Relaxed structures from a DFT study of these cases:
- Ir (Fm-3m)
- pseudomorphic Ir on monolayer WS2

They can include metastable forms and reference structures, such as a clean host or a free molecule. Learned potentials proposed many of the starting structures, and made any amorphous part.

Whole layers (IrS2W, net moment 0.6 μB), relaxed in r2SCAN+rVV10:
4
Lattice="3.1701 0 0 1.5851 2.7454 0 0 0 25.1" pbc="T T F"
S 1.585 0.915 2.06
W 0 0 3.621
S 1.585 0.915 5.179
Ir 1.585 0.915 7.312

Whole layers (IrS2W, net moment 0.3 μB), relaxed in r2SCAN+rVV10:
4
Lattice="3.1701 0 0 1.5851 2.7454 0 0 0 25.1" pbc="T T F"
S 1.387 0.801 2.102
W 4.557 2.631 3.664
S 1.387 0.801 5.241
Ir 4.557 2.631 6.545

Whole layers (IrS2W, net moment 0.4 μB), relaxed in PBEsol:
4
Lattice="3.1463 0 0 1.5732 2.7248 0 0 0 24.9115" pbc="T T F"
S 1.573 0.908 2.025
W 0 0 3.592
S 1.573 0.908 5.156
Ir 1.573 0.908 7.278

Whole layers (IrS2W, net moment 0.5 μB), relaxed in rev-vdW-DF2:
4
Lattice="3.1733 0 0 1.5866 2.7482 0 0 0 25.1254" pbc="T T F"
S 1.586 0.916 2.046
W 0 0 3.621
S 1.586 0.916 5.194
Ir 1.587 0.916 7.341

Whole layers (Ir2S2W, net moment 1.8 μB), relaxed in r2SCAN+rVV10:
5
Lattice="3.1701 0 0 1.5851 2.7454 0 0 0 25.1" pbc="T T F"
S 1.584 0.913 2.007
W 1.584 2.743 3.565
S 1.584 0.913 5.145
Ir 1.587 0.918 7.451
Ir 3.172 1.833 9.236

Whole layers (Ir2S2W, net moment 1.9 μB), relaxed in r2SCAN+rVV10:
5
Lattice="3.1701 0 0 1.5851 2.7454 0 0 0 25.1" pbc="T T F"
S 1.426 0.823 2.047
W 4.596 2.654 3.608
S 1.426 0.823 5.185
Ir 1.427 0.824 7.495
Ir 4.597 2.654 9.29

Whole layers (Ir2S2W, net moment 1.3 μB), relaxed in r2SCAN+rVV10:
5
Lattice="3.1701 0 0 1.5851 2.7454 0 0 0 25.1" pbc="T T F"
S 1.585 1.373 2.006
W 3.17 0.458 3.582
S 1.585 1.373 5.156
Ir 3.17 0.458 6.491
Ir 1.585 1.373 8.457

Whole layers (Ir2S2W, net moment 1 μB), relaxed in r2SCAN+rVV10:
5
Lattice="3.1701 0 0 1.5851 2.7454 0 0 0 25.1" pbc="T T F"
S 1.426 1.281 2.07
W 3.011 0.366 3.64
S 1.426 1.281 5.219
Ir 3.012 0.366 6.523
Ir 3.012 2.196 8.459

Whole layers (Ir2S2W, net moment 0.9 μB), relaxed in PBEsol:
5
Lattice="3.1463 0 0 1.5732 2.7248 0 0 0 24.9115" pbc="T T F"
S 1.573 0.908 1.97
W 1.573 2.724 3.534
S 1.573 0.908 5.118
Ir 1.573 0.909 7.392
Ir 3.147 1.817 9.217

Whole layers (Ir2S2W, net moment 1 μB), relaxed in rev-vdW-DF2:
5
Lattice="3.1733 0 0 1.5866 2.7482 0 0 0 25.1254" pbc="T T F"
S 1.587 0.916 1.987
W 0 0 3.56
S 1.587 0.916 5.153
Ir 1.586 0.915 7.462
Ir 3.173 1.831 9.292

Whole layers (Ir3S2W, net moment 2.7 μB), relaxed in r2SCAN+rVV10:
6
Lattice="3.1701 0 0 1.5851 2.7454 0 0 0 25.1" pbc="T T F"
S 1.586 0.917 2.003
W 0.001 0.002 3.563
S 1.586 0.917 5.138
Ir 1.585 0.914 7.435
Ir 3.169 1.829 9.316
Ir 1.584 2.744 11.106

Whole layers (Ir3S2W, net moment 2.8 μB), relaxed in r2SCAN+rVV10:
6
Lattice="3.1701 0 0 1.5851 2.7454 0 0 0 25.1" pbc="T T F"
S 1.585 0.915 1.998
W 4.754 2.745 3.559
S 1.584 0.915 5.134
Ir 1.584 0.914 7.442
Ir 0 0 9.325
Ir 3.169 1.83 11.112

Whole layers (Ir3S2W, net moment 2.2 μB), relaxed in r2SCAN+rVV10:
6
Lattice="3.1701 0 0 1.5851 2.7454 0 0 0 25.1" pbc="T T F"
S 1.585 0.942 1.713
W 3.17 0.029 3.266
S 1.585 0.983 4.877
Ir 3.17 0.862 6.913
Ir 3.17 2.71 8.724
Ir 3.17 0.879 10.535

Whole layers (Ir3S2W, net moment 2.2 μB), relaxed in r2SCAN+rVV10:
6
Lattice="3.1701 0 0 1.5851 2.7454 0 0 0 25.1" pbc="T T F"
S 1.585 1.373 1.985
W 3.17 0.458 3.553
S 1.585 1.373 5.123
Ir 3.17 0.458 6.437
Ir 3.17 2.288 8.561
Ir 1.585 1.373 10.369

Whole layers (Ir3S2W, net moment 2.8 μB), relaxed in r2SCAN+rVV10:
6
Lattice="3.1701 0 0 1.5851 2.7454 0 0 0 25.1" pbc="T T F"
S 0.923 0.991 1.606
W 2.508 0.075 3.166
S 0.923 0.991 4.747
Ir 0.925 0.992 7.052
Ir 2.51 0.077 8.929
Ir 0.927 0.993 10.747

Whole layers (Ir3S2W, net moment 2 μB), relaxed in r2SCAN+rVV10:
6
Lattice="3.1701 0 0 1.5851 2.7454 0 0 0 25.1" pbc="T T F"
S 1.585 1.373 1.981
W 3.17 0.458 3.552
S 1.585 1.373 5.12
Ir 3.17 0.458 6.473
Ir 1.585 1.373 8.571
Ir 3.17 2.288 10.372

Whole layers (Ir3S2W, net moment 2.2 μB), relaxed in r2SCAN+rVV10:
6
Lattice="3.1701 0 0 1.5851 2.7454 0 0 0 25.1" pbc="T T F"
S 1.585 1.373 1.981
W 3.17 0.458 3.549
S 1.585 1.373 5.133
Ir 3.17 0.458 6.532
Ir 1.585 1.373 8.543
Ir 3.17 0.458 10.331

Whole layers (Ir3S2W, net moment 2.7 μB), relaxed in r2SCAN+rVV10:
6
Lattice="3.1701 0 0 1.5851 2.7454 0 0 0 25.1" pbc="T T F"
S 1.452 2.206 1.626
W 3.037 1.291 3.185
S 1.452 2.207 4.763
Ir 1.453 2.215 7.054
Ir 1.454 0.386 8.925
Ir 1.455 2.217 10.737

Whole layers (Ir3S2W, net moment 1.9 μB), relaxed in PBEsol:
6
Lattice="3.1463 0 0 1.5732 2.7248 0 0 0 24.9115" pbc="T T F"
S 1.573 0.908 1.965
W 0 0 3.529
S 1.573 0.908 5.111
Ir 1.574 0.909 7.38
Ir 3.147 1.817 9.259
Ir 1.574 0.909 11.075

Whole layers (Ir3S2W, net moment 2 μB), relaxed in rev-vdW-DF2:
6
Lattice="3.1733 0 0 1.5866 2.7482 0 0 0 25.1254" pbc="T T F"
S 1.586 0.916 1.985
W 1.586 2.748 3.557
S 1.586 0.916 5.148
Ir 1.588 0.917 7.45
Ir 3.174 1.833 9.335
Ir 1.587 0.917 11.159
